Relaxed structures from a DFT study of [CH3][N]1[SiH]2[N]([CH3])[C]12[CH3] adsorbed on Co(0001)

They can include metastable forms and reference structures, such as a clean host or a free molecule. Learned potentials proposed many of the starting structures, and made any amorphous part.

A slab (C4Co64H10N2Si, net moment 102.5 μB), relaxed in rev-vdW-DF2 with the first 32 atoms held:
81
Lattice="9.913 0 0 -4.9565 8.5849 0 0 0 25" pbc="T T F"
Co 0 1.431 6
Co 2.478 1.431 6
Co 4.957 1.431 6
Co 7.435 1.431 6
Co -1.239 3.577 6
Co 1.239 3.577 6
Co 3.717 3.577 6
Co 6.196 3.577 6
Co -2.478 5.723 6
Co 0 5.723 6
Co 2.478 5.723 6
Co 4.957 5.723 6
Co -3.717 7.87 6
Co -1.239 7.87 6
Co 1.239 7.87 6
Co 3.717 7.87 6
Co 1.239 0.715 8.001
Co 3.717 0.715 8.001
Co 6.196 0.715 8.001
Co 8.674 0.715 8.001
Co 0 2.862 8.001
Co 2.478 2.862 8.001
Co 4.957 2.862 8.001
Co 7.435 2.862 8.001
Co -1.239 5.008 8.001
Co 1.239 5.008 8.001
Co 3.717 5.008 8.001
Co 6.196 5.008 8.001
Co -2.478 7.154 8.001
Co 0 7.154 8.001
Co 2.478 7.154 8.001
Co 4.957 7.154 8.001
Co 2.488 1.414 10.038
Co 4.962 1.425 10.044
Co 7.431 1.419 10.045
Co -1.211 3.532 10.009
Co 3.727 3.574 10.026
Co 6.207 3.581 10.036
Co 0.015 5.722 10.033
Co 2.483 5.725 10.018
Co 4.954 5.727 10.044
Co -2.517 5.758 9.958
Co -3.717 7.887 10.044
Co 3.728 7.883 10.03
Co 0.01 1.455 10.079
Co 1.233 3.571 10.057
Co -1.215 7.847 10.077
Co 1.217 7.851 10.069
Co -1.387 4.995 11.8
Co 1.247 0.729 11.997
Co 3.735 0.683 11.994
Co 6.192 0.695 11.99
Co 8.684 0.74 11.991
Co 2.517 2.828 11.952
Co 7.42 2.839 11.986
Co 4.968 2.851 11.979
Co 1.322 4.999 12.006
Co 3.738 5.002 11.954
Co 6.175 5.01 11.996
Co -2.496 7.156 11.985
Co 2.519 7.174 11.953
Co 4.962 7.17 11.985
Co 0.018 2.954 12.175
Co 0.024 7.047 12.18
Si -1.248 5.058 13.928
C 1.108 4.987 13.968
N 0.148 3.841 14.074
N 0.21 6.18 14.093
H 2.906 4.042 14.671
H 2.96 5.811 14.687
C 2.31 4.944 14.876
H -0.548 2.17 15.122
H 1.224 2.308 15.087
H 1.393 7.654 15.068
H -0.365 7.9 15.134
C 0.289 2.88 15.182
H -2.02 5.068 15.218
C 0.427 7.14 15.187
H 2.028 4.943 15.945
H 0.264 3.384 16.165
H 0.391 6.648 16.175

A slab (C4Co64H10N2Si, net moment 102.8 μB), relaxed in rev-vdW-DF2 with the first 32 atoms held:
81
Lattice="9.913 0 0 -4.9565 8.5849 0 0 0 25" pbc="T T F"
Co 0 1.431 6
Co 2.478 1.431 6
Co 4.957 1.431 6
Co 7.435 1.431 6
Co -1.239 3.577 6
Co 1.239 3.577 6
Co 3.717 3.577 6
Co 6.196 3.577 6
Co -2.478 5.723 6
Co 0 5.723 6
Co 2.478 5.723 6
Co 4.957 5.723 6
Co -3.717 7.87 6
Co -1.239 7.87 6
Co 1.239 7.87 6
Co 3.717 7.87 6
Co 1.239 0.715 8.001
Co 3.717 0.715 8.001
Co 6.196 0.715 8.001
Co 8.674 0.715 8.001
Co 0 2.862 8.001
Co 2.478 2.862 8.001
Co 4.957 2.862 8.001
Co 7.435 2.862 8.001
Co -1.239 5.008 8.001
Co 1.239 5.008 8.001
Co 3.717 5.008 8.001
Co 6.196 5.008 8.001
Co -2.478 7.154 8.001
Co 0 7.154 8.001
Co 2.478 7.154 8.001
Co 4.957 7.154 8.001
Co 0.009 1.431 10.036
Co 2.477 1.415 10.048
Co 4.968 1.435 10.016
Co 7.443 1.431 10.046
Co -1.235 3.578 10.045
Co 1.245 3.574 10.037
Co 3.724 3.571 10.038
Co 6.201 3.579 10.046
Co -2.475 5.725 10.041
Co 0.009 5.722 10.039
Co 2.484 5.721 10.038
Co 4.96 5.724 10.039
Co -3.713 7.876 10.046
Co -1.232 7.865 10.023
Co 1.246 7.869 10.038
Co 3.721 7.87 10.039
Co 3.779 0.714 11.986
Co 6.198 0.714 11.979
Co 8.656 0.716 11.986
Co -0.007 2.882 11.979
Co 2.487 2.864 11.976
Co 4.962 2.864 11.983
Co 7.434 2.867 11.99
Co -1.238 5.017 11.984
Co 1.243 5.003 11.98
Co 3.716 4.999 11.977
Co 6.198 5.014 11.987
Co 2.476 7.149 11.979
Co 4.947 7.132 11.978
Co -2.465 7.157 11.975
Co 0.004 7.152 11.982
Co 1.162 0.711 12.078
H 0.764 0.727 13.6
Si 2.537 0.721 13.783
H 2.644 3.802 14.741
H -2.435 6.254 14.77
N 2.675 1.804 15.289
N -2.321 8.249 15.308
C 2.927 3.189 15.611
C -2.221 6.855 15.668
H 3.995 3.378 15.818
H -1.209 6.587 16.015
C 2.824 0.737 16.083
H -2.957 6.584 16.444
H 2.324 3.517 16.474
C 3.211 0.741 17.518
H 4.311 0.71 17.6
H 2.861 1.653 18.017
H -2.147 8.446 18.036

A slab (C4Co64H10N2Si, net moment 103.3 μB), relaxed in rev-vdW-DF2 with the first 32 atoms held:
81
Lattice="9.913 0 0 -4.9565 8.5849 0 0 0 25" pbc="T T F"
Co 0 1.431 6
Co 2.478 1.431 6
Co 4.957 1.431 6
Co 7.435 1.431 6
Co -1.239 3.577 6
Co 1.239 3.577 6
Co 3.717 3.577 6
Co 6.196 3.577 6
Co -2.478 5.723 6
Co 0 5.723 6
Co 2.478 5.723 6
Co 4.957 5.723 6
Co -3.717 7.87 6
Co -1.239 7.87 6
Co 1.239 7.87 6
Co 3.717 7.87 6
Co 1.239 0.715 8.001
Co 3.717 0.715 8.001
Co 6.196 0.715 8.001
Co 8.674 0.715 8.001
Co 0 2.862 8.001
Co 2.478 2.862 8.001
Co 4.957 2.862 8.001
Co 7.435 2.862 8.001
Co -1.239 5.008 8.001
Co 1.239 5.008 8.001
Co 3.717 5.008 8.001
Co 6.196 5.008 8.001
Co -2.478 7.154 8.001
Co 0 7.154 8.001
Co 2.478 7.154 8.001
Co 4.957 7.154 8.001
Co 0.007 1.427 10.042
Co 2.485 1.428 10.037
Co 4.963 1.427 10.044
Co 7.445 1.425 10.035
Co -1.23 3.573 10.043
Co 1.249 3.571 10.034
Co 3.724 3.572 10.038
Co 6.2 3.568 10.044
Co -2.47 5.718 10.037
Co 0.008 5.717 10.043
Co 2.486 5.719 10.042
Co 4.961 5.721 10.041
Co -3.714 7.866 10.041
Co -1.229 7.869 10.044
Co 1.249 7.863 10.035
Co 3.725 7.865 10.043
Co 1.24 0.715 11.987
Co 3.72 0.705 12
Co 6.209 0.707 11.967
Co 8.68 0.712 11.986
Co 0.008 2.858 11.986
Co 2.486 2.857 12.01
Co 4.966 2.863 12.001
Co 7.445 2.854 11.977
Co -1.233 5.004 11.985
Co 1.245 5.003 11.986
Co 3.719 5.006 11.988
Co 6.203 5.009 11.973
Co -2.476 7.146 11.973
Co 0.012 7.149 11.978
Co 2.484 7.15 11.986
Co 4.96 7.152 11.987
Si 3.09 2.523 14.088
H 5.445 4.722 14.686
H -2.695 7.995 14.679
N 3.67 0.925 14.879
N 4.775 2.765 14.877
H 6.747 3.542 14.924
H -1.042 7.404 14.932
H 6.613 0.408 15.166
H 2.2 3.063 15.177
C 5.72 3.804 15.226
C -1.76 8.187 15.227
C 4.812 1.491 15.289
C 5.948 0.809 15.956
H 5.697 4.014 16.31
H -1.965 8.111 16.309
H 6.532 1.505 16.57
H 0.65 8.552 16.571

A slab (C4Co64H10N2Si, net moment 102.9 μB), relaxed in rev-vdW-DF2 with the first 32 atoms held:
81
Lattice="9.913 0 0 -4.9565 8.5849 0 0 0 25" pbc="T T F"
Co 0 1.431 6
Co 2.478 1.431 6
Co 4.957 1.431 6
Co 7.435 1.431 6
Co -1.239 3.577 6
Co 1.239 3.577 6
Co 3.717 3.577 6
Co 6.196 3.577 6
Co -2.478 5.723 6
Co 0 5.723 6
Co 2.478 5.723 6
Co 4.957 5.723 6
Co -3.717 7.87 6
Co -1.239 7.87 6
Co 1.239 7.87 6
Co 3.717 7.87 6
Co 1.239 0.715 8.001
Co 3.717 0.715 8.001
Co 6.196 0.715 8.001
Co 8.674 0.715 8.001
Co 0 2.862 8.001
Co 2.478 2.862 8.001
Co 4.957 2.862 8.001
Co 7.435 2.862 8.001
Co -1.239 5.008 8.001
Co 1.239 5.008 8.001
Co 3.717 5.008 8.001
Co 6.196 5.008 8.001
Co -2.478 7.154 8.001
Co 0 7.154 8.001
Co 2.478 7.154 8.001
Co 4.957 7.154 8.001
Co 0.003 1.427 10.044
Co 2.483 1.427 10.039
Co 4.959 1.43 10.04
Co 7.438 1.426 10.042
Co -1.235 3.575 10.035
Co 1.246 3.569 10.037
Co 3.724 3.573 10.04
Co 6.201 3.574 10.038
Co -0.001 5.714 10.048
Co 2.483 5.717 10.038
Co 4.965 5.721 10.041
Co -3.72 7.865 10.019
Co -1.233 7.869 10.023
Co 1.245 7.862 10.036
Co 3.719 7.864 10.042
Co -2.46 5.719 10.052
Co 1.243 0.712 11.98
Co 3.723 0.715 11.989
Co 6.194 0.707 11.98
Co 8.675 0.705 11.987
Co 0.017 2.841 11.984
Co 7.427 2.841 11.978
Co 2.487 2.857 11.98
Co 4.963 2.862 11.982
Co 1.265 5.008 11.977
Co 3.727 5.006 11.982
Co 6.193 5.013 11.982
Co 2.477 7.148 11.982
Co -2.494 7.204 11.983
Co 0.001 7.168 11.978
Co 4.958 7.152 11.979
Co -1.211 4.934 12.079
H -1.148 4.582 13.624
Si -1.576 6.28 13.773
H 1.424 6.991 14.735
H 5.343 5.704 14.771
N -2.628 6.181 15.307
N -0.559 6.733 15.264
C 5.88 6.124 15.635
C 0.77 7.186 15.598
H 5.458 7.124 15.837
H 0.8 8.27 15.799
C -1.633 6.666 16.06
H 5.699 5.469 16.504
H 1.172 6.641 16.469
C -1.728 7.131 17.468
H -2.016 8.196 17.481
H -2.493 6.568 18.018
H -0.762 7.037 17.98

A slab (C4Co64H10N2Si, net moment 102.4 μB), relaxed in rev-vdW-DF2 with the first 32 atoms held:
81
Lattice="9.913 0 0 -4.9565 8.5849 0 0 0 25" pbc="T T F"
Co 0 1.431 6
Co 2.478 1.431 6
Co 4.957 1.431 6
Co 7.435 1.431 6
Co -1.239 3.577 6
Co 1.239 3.577 6
Co 3.717 3.577 6
Co 6.196 3.577 6
Co -2.478 5.723 6
Co 0 5.723 6
Co 2.478 5.723 6
Co 4.957 5.723 6
Co -3.717 7.87 6
Co -1.239 7.87 6
Co 1.239 7.87 6
Co 3.717 7.87 6
Co 1.239 0.715 8.001
Co 3.717 0.715 8.001
Co 6.196 0.715 8.001
Co 8.674 0.715 8.001
Co 0 2.862 8.001
Co 2.478 2.862 8.001
Co 4.957 2.862 8.001
Co 7.435 2.862 8.001
Co -1.239 5.008 8.001
Co 1.239 5.008 8.001
Co 3.717 5.008 8.001
Co 6.196 5.008 8.001
Co -2.478 7.154 8.001
Co 0 7.154 8.001
Co 2.478 7.154 8.001
Co 4.957 7.154 8.001
Co 0.006 1.43 10.038
Co 7.426 1.417 10.043
Co -1.227 3.573 10.031
Co 1.247 3.572 10.021
Co 6.196 3.566 10.027
Co -2.469 5.718 10.021
Co 0.009 5.714 10.031
Co 2.482 5.718 10.038
Co 4.956 5.723 10.034
Co -3.717 7.87 10.034
Co -1.229 7.875 10.027
Co 1.247 7.884 10.043
Co 3.723 7.866 10.039
Co 2.496 1.424 10.052
Co 4.961 1.428 10.082
Co 3.732 3.564 10.052
Co 7.473 2.862 11.944
Co 6.205 5.03 11.946
Co -2.493 7.134 11.945
Co 0.018 7.12 11.944
Co 3.703 0.634 12.043
Co 1.221 0.715 11.988
Co 8.669 0.713 11.978
Co 0.012 2.857 11.983
Co 2.457 2.874 12.003
Co 5.02 2.914 12.043
Co -1.232 5.003 11.971
Co 1.249 5 11.983
Co 3.709 5.023 11.988
Co 2.478 7.159 11.977
Co 4.953 7.156 11.982
Co 6.187 0.719 12.129
Si 3.374 2.345 13.931
N 4.088 0.636 14.009
C 5.489 1.12 13.999
N 5.212 2.575 14.009
H 7.043 3.457 14.628
H -0.723 7.194 14.63
H 5.602 4.495 14.732
H -2.34 7.927 14.727
C 5.969 3.469 14.883
C -1.268 8.12 14.882
H 7.399 1.037 14.99
H 1.559 8.089 14.984
C 6.4 0.591 15.084
H 2.841 2.655 15.309
H 5.841 3.193 15.944
H -1.096 8.369 15.944
H 6.003 0.817 16.093
